Relaxed structures from a DFT study of these cases:
- the sublimation Cd2(S2CNEt2)4(s) → Cd2(S2CNEt2)4(g); molecular crystal, 2 formula units per primitive cell
- the sublimation 1/2 Cd2(S2CNEt2)4(s) → CdC10H20N2S4(g); molecular crystal, 2 formula units per primitive cell
- gaseous Cd2(S2CNEt2)4 in the saturated vapor over solid Cd2(S2CNEt2)4; molecular crystal, 2 formula units per primitive cell
- gaseous CdC10H20N2S4 in the saturated vapor over solid Cd2(S2CNEt2)4; molecular crystal, 2 formula units per primitive cell
- gaseous CdC10H20N2S4, the monomer of Cd2(S2CNEt2)4; 2 formula units per primitive cell

They can include metastable forms, forms that only their symmetry keeps from distorting, and reference structures, such as a clean host or a free molecule. Many lattices were held, and may come from another functional.

The crystal (CdC10H20N2S4), relaxed in rev-vdW-DF2 with the lattice free:
{"group": "P2_1/c", "cell": {"a": 9.468, "b": 10.741, "c": 16.789, "beta": 111.35}, "sites": [["C", "4e", 0.0135, 0.6629, 0.5779], ["C", "4e", 0.0395, 0.6032, 0.2111], ["C", "4e", 0.1434, 0.7458, 0.633], ["C", "4e", 0.1456, 0.0051, 0.7519], ["C", "4e", 0.1796, 0.7117, 0.7845], ["C", "4e", 0.2817, 0.2147, 0.1631], ["C", "4e", 0.3464, 0.1815, 0.5502], ["C", "4e", 0.3557, 0.0081, 0.0427], ["C", "4e", 0.3871, 0.2466, 0.2539], ["C", "4e", 0.451, 0.11, 0.101], ["Cd", "4e", 0.3167, 0.5636, 0.9449], ["H", "4e", 0.0146, 0.5727, 0.6094], ["H", "4e", 0.0234, 0.6457, 0.5153], ["H", "4e", 0.0269, 0.0835, 0.3567], ["H", "4e", 0.0408, 0.1193, 0.2563], ["H", "4e", 0.08, 0.0918, 0.7437], ["H", "4e", 0.0966, 0.2082, 0.9337], ["H", "4e", 0.1468, 0.6671, 0.0991], ["H", "4e", 0.1835, 0.2224, 0.6413], ["H", "4e", 0.2061, 0.5116, 0.3206], ["H", "4e", 0.2285, 0.0172, 0.7205], ["H", "4e", 0.2383, 0.1189, 0.161], ["H", "4e", 0.2536, 0.699, 0.6487], ["H", "4e", 0.2565, 0.5152, 0.5592], ["H", "4e", 0.3148, 0.0376, 0.9752], ["H", "4e", 0.3225, 0.2449, 0.2967], ["H", "4e", 0.4239, 0.5772, 0.5494], ["H", "4e", 0.4372, 0.1602, 0.7563], ["H", "4e", 0.4544, 0.6389, 0.4181], ["H", "4e", 0.4803, 0.1786, 0.2785], ["H", "4e", 0.4995, 0.0767, 0.1676], ["N", "4e", 0.1247, 0.7189, 0.2133], ["N", "4e", 0.3596, 0.2209, 0.1015], ["S", "4e", 0.1423, 0.7465, 0.3746], ["S", "4e", 0.2414, 0.0528, 0.5564], ["S", "4e", 0.2855, 0.5795, 0.7858], ["S", "4e", 0.4278, 0.185, 0.4719]]}

A free molecule (20 C, 2 Cd, 40 H, 4 N and 8 S atoms), relaxed in rev-vdW-DF2:
74
pbc="F F F"
H 2.503 -5.506 -5.54
H 1.469 -4.63 -4.38
H 2.354 -6.099 -3.866
H 5.741 -3.413 -1.099
H 6.226 -4.455 -2.468
H 6.144 -5.129 -0.821
H -2.503 5.506 5.54
H -1.469 4.63 4.38
H -2.354 6.099 3.866
H -5.741 3.413 1.099
H -6.226 4.455 2.468
H -6.144 5.129 0.821
H 1.679 4.556 3.598
H 2.411 5.158 2.089
H 2.578 3.436 2.541
H -0.603 5.995 -1.667
H -1.304 5.325 -0.169
H -1.024 4.261 -1.567
H -1.679 -4.556 -3.598
H -2.411 -5.158 -2.089
H -2.578 -3.436 -2.541
H 0.603 -5.995 1.667
H 1.304 -5.325 0.169
H 1.024 -4.261 1.567
H 4.543 -4.854 -4.231
H 3.623 -3.406 -4.707
H 4.114 -5.829 -2.125
H 3.658 -4.762 -0.774
H -4.543 4.854 4.231
H -3.623 3.406 4.707
H -4.114 5.829 2.125
H -3.658 4.762 0.774
H 0.106 3.099 2.289
H -0.104 4.805 1.853
H 1.462 4.609 -1.353
H 1.198 5.67 0.052
H -0.106 -3.099 -2.289
H 0.104 -4.805 -1.853
H -1.462 -4.609 1.353
H -1.198 -5.67 -0.052
S 2.865 -2.368 -0.606
S 2.127 -1.773 -3.45
S -2.865 2.368 0.606
S -2.127 1.773 3.45
S 1.221 2.117 -1.739
S -1.221 -2.117 1.739
C 2.897 -2.782 -2.287
C -2.897 2.782 2.287
C 1.047 2.41 -0.054
C -1.047 -2.41 0.054
N 3.528 -3.911 -2.68
N -3.528 3.911 2.68
N 0.828 3.655 0.397
N -0.828 -3.655 -0.397
S 1.201 1.09 1.08
S -1.201 -1.09 -1.08
C 2.408 -5.192 -4.489
C 5.667 -4.426 -1.52
C -2.408 5.192 4.489
C -5.667 4.426 1.52
C 1.898 4.3 2.55
C -0.622 5.115 -1.006
C -1.898 -4.3 -2.55
C 0.622 -5.115 1.006
C 3.593 -4.315 -4.09
C 4.202 -4.804 -1.728
C -3.593 4.315 4.09
C -4.202 4.804 1.728
C 0.602 3.959 1.82
C 0.789 4.813 -0.509
C -0.602 -3.959 -1.82
C -0.789 -4.813 0.509
Cd 1.35 -0.408 -1.301
Cd -1.35 0.408 1.301

A free molecule (20 C, 2 Cd, 40 H, 4 N and 8 S atoms), relaxed in rev-vdW-DF2:
74
pbc="F F F"
H 3.231 -5.12 -5.555
H 2.039 -4.279 -4.529
H 2.717 -5.855 -4.015
H 5.639 -3.706 -0.383
H 6.329 -4.647 -1.737
H 5.891 -5.465 -0.216
H -3.129 5.069 5.614
H -1.966 4.23 4.554
H -2.639 5.818 4.073
H -5.652 3.739 0.472
H -6.305 4.668 1.852
H -5.889 5.502 0.333
H 1.174 4.058 4.299
H 2.214 4.75 3.028
H 2.209 2.986 3.319
H 0.04 6.137 -1.125
H -0.976 5.376 0.131
H -0.472 4.432 -1.291
H -1.194 -4.011 -4.365
H -2.247 -4.708 -3.108
H -2.225 -2.941 -3.38
H -0.098 -6.155 1.042
H 0.928 -5.385 -0.2
H 0.422 -4.455 1.231
H 5.004 -4.755 -3.819
H 4.28 -3.201 -4.299
H 4.123 -5.891 -1.951
H 3.467 -4.929 -0.603
H -4.939 4.741 3.907
H -4.221 3.175 4.357
H -4.082 5.888 2.035
H -3.463 4.934 0.664
H -0.178 2.837 2.571
H -0.222 4.587 2.286
H 1.935 4.595 -0.563
H 1.444 5.532 0.868
H 0.161 -2.825 -2.617
H 0.184 -4.578 -2.35
H -1.981 -4.593 0.491
H -1.491 -5.521 -0.947
S 2.781 -2.514 -0.33
S 2.654 -1.59 -3.179
S -2.809 2.513 0.352
S -2.632 1.561 3.189
S 1.649 2.174 -1.257
S -1.677 -2.18 1.208
C 3.123 -2.762 -2.009
C -3.114 2.748 2.04
C 1.162 2.315 0.385
C -1.188 -2.31 -0.434
N 3.757 -3.892 -2.396
N -3.728 3.88 2.451
N 0.92 3.523 0.918
N -0.955 -3.515 -0.978
S 1.023 0.883 1.378
S -1.037 -0.871 -1.414
C 2.947 -4.901 -4.515
C 5.597 -4.667 -0.915
C -2.867 4.859 4.565
C -5.589 4.692 1.016
C 1.581 3.888 3.29
C -0.151 5.202 -0.576
C -1.605 -3.849 -3.357
C 0.101 -5.214 0.506
C 4.077 -4.16 -3.803
C 4.184 -4.918 -1.436
C -4.018 4.137 3.867
C -4.163 4.921 1.511
C 0.438 3.704 2.297
C 1.117 4.762 0.151
C -0.466 -3.687 -2.355
C -1.162 -4.759 -0.222
Cd 1.546 -0.385 -1.079
Cd -1.559 0.378 1.057

A free molecule (10 C, 1 Cd, 20 H, 2 N and 4 S atoms), relaxed in rev-vdW-DF2:
37
pbc="F F F"
H 4.06 -1.356 -5.135
H 2.61 -0.527 -4.507
H 2.441 -2.005 -5.497
H 1.117 -4.895 -1.479
H 2.54 -5.242 -2.503
H 0.954 -5.939 -2.917
H -4.725 4.227 2.119
H -4.492 2.963 3.352
H -4.256 2.579 1.623
H -0.289 3.067 5.933
H -0.49 4.284 4.648
H 0.529 2.843 4.363
H 3.587 -3.33 -3.656
H 3.731 -1.845 -2.689
H 1.436 -3.977 -4.409
H 0.038 -3.639 -3.364
H -2.283 4.126 1.525
H -2.499 4.535 3.242
H -1.487 1.358 4.528
H -2.523 2.772 4.824
S -0.328 -2.167 -1.328
S 2.069 -0.366 -1.467
S -0.222 0.489 2.505
S -1.519 2.043 0.29
C 1.231 -1.791 -1.977
C -1.231 1.791 1.977
N 1.796 -2.612 -2.883
N -1.796 2.612 2.883
C 3.051 -1.51 -4.725
C 1.457 -5.047 -2.513
C -4.118 3.351 2.392
C -0.39 3.206 4.846
C 3.124 -2.351 -3.452
C 1.121 -3.825 -3.365
C -2.646 3.744 2.489
C -1.6 2.432 4.328
Cd 0 0 0
